Relaxed structures: Fd-3m NdPt2(110) on Pm-3m KHgF3(110)

2 cells of NdPt2(110) on 3 of KHgF3(110), with [001] along [1-11]; the film is strained by +0.9% and +0.9% in the plane and −0.7% along its normal. The learned potential PET-MAD placed the film on the substrate, for up to three pairs of terminations. DFT then relaxed up to 6 Å on each side of the interface, with the rest of the substrate held and the rest of the film rigid, and the same atoms of each slab alone.

The interface (63 F, 21 Hg, 21 K, 20 Nd and 40 Pt atoms), relaxed in r2SCAN+rVV10:
165
Lattice="4.5102 6.3784 0 -9.0205 6.3784 0 0 0 50.4" pbc="T T F"
F -2.282 4.516 7.669
F 2.228 4.516 7.669
F -2.282 10.895 7.669
Hg -2.282 2.753 8.753
Hg -6.792 9.131 8.753
Hg -2.282 9.131 8.753
K -4.527 5.486 8.899
K -0.016 5.486 8.899
K -4.527 11.865 8.899
F -6.788 7.105 9.364
F -2.278 7.105 9.364
F 2.233 7.105 9.364
F -0.026 2.789 9.452
F -4.536 9.168 9.452
F -0.026 9.168 9.452
F -2.301 4.4 10.568
F 2.209 4.4 10.568
F -2.301 10.779 10.568
Hg -6.777 6.397 11.616
Hg -2.266 6.397 11.616
Hg 2.244 6.397 11.616
F -0.013 0.139 11.858
F -4.523 6.517 11.858
F -0.013 6.517 11.858
K -4.532 3.283 12.023
K -0.022 3.283 12.023
K -4.532 9.661 12.023
F -2.255 1.595 13.272
F -6.765 4.784 13.272
F -2.255 4.784 13.272
F 2.255 4.784 13.272
F -6.765 7.973 13.272
F -2.255 7.973 13.272
K 0 0 14.867
F -4.51 3.189 14.867
Hg -2.255 3.189 14.867
F 0 3.189 14.867
Hg 2.255 3.189 14.867
K -4.51 6.378 14.867
K 0 6.378 14.867
F -4.51 9.568 14.867
Hg -2.255 9.568 14.867
F -2.255 1.595 16.462
F -6.765 4.784 16.462
F -2.255 4.784 16.462
F 2.255 4.784 16.462
F -6.765 7.973 16.462
F -2.255 7.973 16.462
F 0 0 18.056
K -4.51 3.189 18.056
K 0 3.189 18.056
Hg -6.765 6.378 18.056
F -4.51 6.378 18.056
Hg -2.255 6.378 18.056
F 0 6.378 18.056
Hg 2.255 6.378 18.056
K -4.51 9.568 18.056
F -2.255 1.595 19.651
F -6.765 4.784 19.651
F -2.255 4.784 19.651
F 2.255 4.784 19.651
F -6.765 7.973 19.651
F -2.255 7.973 19.651
K 0 0 21.245
F -4.51 3.189 21.245
Hg -2.255 3.189 21.245
F 0 3.189 21.245
Hg 2.255 3.189 21.245
K -4.51 6.378 21.245
K 0 6.378 21.245
F -4.51 9.568 21.245
Hg -2.255 9.568 21.245
F -2.255 1.595 22.84
F -6.765 4.784 22.84
F -2.255 4.784 22.84
F 2.255 4.784 22.84
F -6.765 7.973 22.84
F -2.255 7.973 22.84
F 0.003 6.376 24.05
K -4.512 9.546 24.141
K 0.239 3.434 24.159
K -0.291 9.344 24.23
F -4.468 6.769 24.363
F -4.559 12.319 24.409
Hg -2.263 6.303 24.471
Hg -6.771 6.379 24.459
Hg 2.268 6.44 24.479
F -1.554 4.523 25.773
F 1.561 8.205 25.777
F 1.954 4.693 25.953
F -1.993 7.965 26.01
F -6.326 4.834 26.065
F -7.173 7.823 26.16
F -4.517 9.484 26.808
K 0.009 6.361 26.878
K -4.766 6.774 27.006
K -4.185 12.164 27.029
Hg -2.155 3.133 27.536
Hg 2.39 3.539 27.974
F 2.307 6.48 28.149
Hg -2.505 9.085 28.051
F -2.232 6.171 28.212
F 0.126 1.385 28.918
F -4.464 4.724 28.907
F -6.662 6.283 28.997
Nd -2.493 4.986 29.987
Nd 2.644 7.589 29.957
Nd -6.127 4.565 30.381
Nd -7.219 8.007 30.365
Pt 2.33 4.606 30.666
Pt -2.114 7.948 30.71
Pt -4.402 9.463 30.681
Pt 0.097 6.274 30.825
Pt 0.205 8.741 31.747
Pt 0.014 3.817 31.754
Pt -4.391 7.03 31.777
Pt -4.445 11.894 31.785
Pt 0.103 1.492 33.131
Pt -4.399 4.679 33.131
Pt -6.665 6.268 33.078
Pt -2.146 3.084 33.173
Nd -1.644 6.208 33.181
Nd 1.855 6.343 33.169
Nd -6.109 9.459 33.192
Nd -2.708 9.47 33.202
Pt 0.101 3.839 34.505
Pt -4.467 7.035 34.515
Pt 0.113 8.711 34.501
Pt -4.35 11.897 34.517
Nd -1.585 1.497 35.836
Nd -6.095 4.686 35.836
Nd -2.718 4.673 35.834
Pt 2.362 4.678 35.835
Pt 0.103 6.277 35.836
Nd -7.228 7.862 35.834
Pt -2.148 7.867 35.835
Pt -4.408 9.466 35.836
Pt 0.106 3.885 37.193
Pt -4.404 7.074 37.193
Pt 0.105 8.67 37.194
Pt -4.405 11.859 37.194
Pt 0.108 1.492 38.556
Pt -2.147 3.085 38.56
Pt -4.402 4.681 38.556
Nd -1.643 6.205 38.638
Pt -6.658 6.274 38.56
Nd 1.84 6.348 38.637
Nd -6.153 9.394 38.638
Nd -2.67 9.537 38.637
Pt 0.092 3.858 39.884
Pt -4.418 7.047 39.884
Pt 0.118 8.687 39.874
Pt -4.392 11.877 39.874
Pt 2.357 4.688 41.197
Pt 0.096 6.277 41.192
Pt -2.154 7.877 41.197
Pt -4.414 9.467 41.192
Nd -1.735 1.308 41.983
Nd -6.245 4.497 41.983
Nd -2.591 4.885 41.984
Nd -7.101 8.074 41.984
Pt -0.032 3.722 42.483
Pt -4.542 6.911 42.483
Pt 0.218 8.851 42.473
Pt -4.292 12.04 42.473

The strained slab of Fd-3m NdPt2(110) alone (20 Nd and 40 Pt atoms), relaxed in r2SCAN+rVV10:
60
Lattice="4.5102 6.3784 0 -9.0205 6.3784 0 0 0 25.6" pbc="T T F"
Nd -1.685 1.347 6.948
Nd -6.196 4.535 6.948
Nd -2.613 4.818 6.946
Nd -7.122 8.009 6.946
Pt 2.361 4.678 7.264
Pt 0.105 6.271 7.263
Pt -2.149 7.867 7.264
Pt -4.405 9.46 7.264
Pt -0.014 3.708 8.017
Pt -4.525 6.898 8.017
Pt 0.227 8.833 8.018
Pt -4.283 12.023 8.016
Pt 0.11 1.487 9.572
Pt -2.147 3.078 9.572
Pt -4.4 4.676 9.572
Pt -6.658 6.266 9.572
Nd -1.585 6.267 9.697
Nd 1.799 6.271 9.698
Nd -6.096 9.457 9.697
Nd -2.71 9.46 9.698
Pt 0.098 3.867 10.912
Pt -4.412 7.056 10.912
Pt 0.115 8.675 10.911
Pt -4.396 11.864 10.91
Nd -1.583 1.492 12.273
Nd -6.093 4.681 12.273
Nd -2.716 4.668 12.272
Pt 2.364 4.673 12.272
Pt 0.105 6.272 12.274
Nd -7.226 7.857 12.272
Pt -2.146 7.862 12.272
Pt -4.405 9.461 12.274
Pt 0.108 3.879 13.631
Pt -4.402 7.069 13.631
Pt 0.107 8.665 13.631
Pt -4.403 11.854 13.631
Pt 0.11 1.487 14.993
Pt -2.145 3.08 14.998
Pt -4.4 4.676 14.993
Pt -6.655 6.269 14.998
Nd -1.641 6.199 15.075
Nd 1.843 6.343 15.075
Nd -6.151 9.389 15.075
Nd -2.667 9.532 15.075
Pt 0.095 3.853 16.321
Pt -4.416 7.042 16.321
Pt 0.12 8.682 16.312
Pt -4.39 11.871 16.312
Pt 2.359 4.683 17.634
Pt 0.098 6.272 17.63
Pt -2.151 7.872 17.634
Pt -4.412 9.462 17.63
Nd -1.733 1.303 18.421
Nd -6.243 4.492 18.421
Nd -2.589 4.88 18.422
Nd -7.099 8.069 18.422
Pt -0.03 3.716 18.92
Pt -4.54 6.906 18.92
Pt 0.221 8.846 18.911
Pt -4.29 12.035 18.911
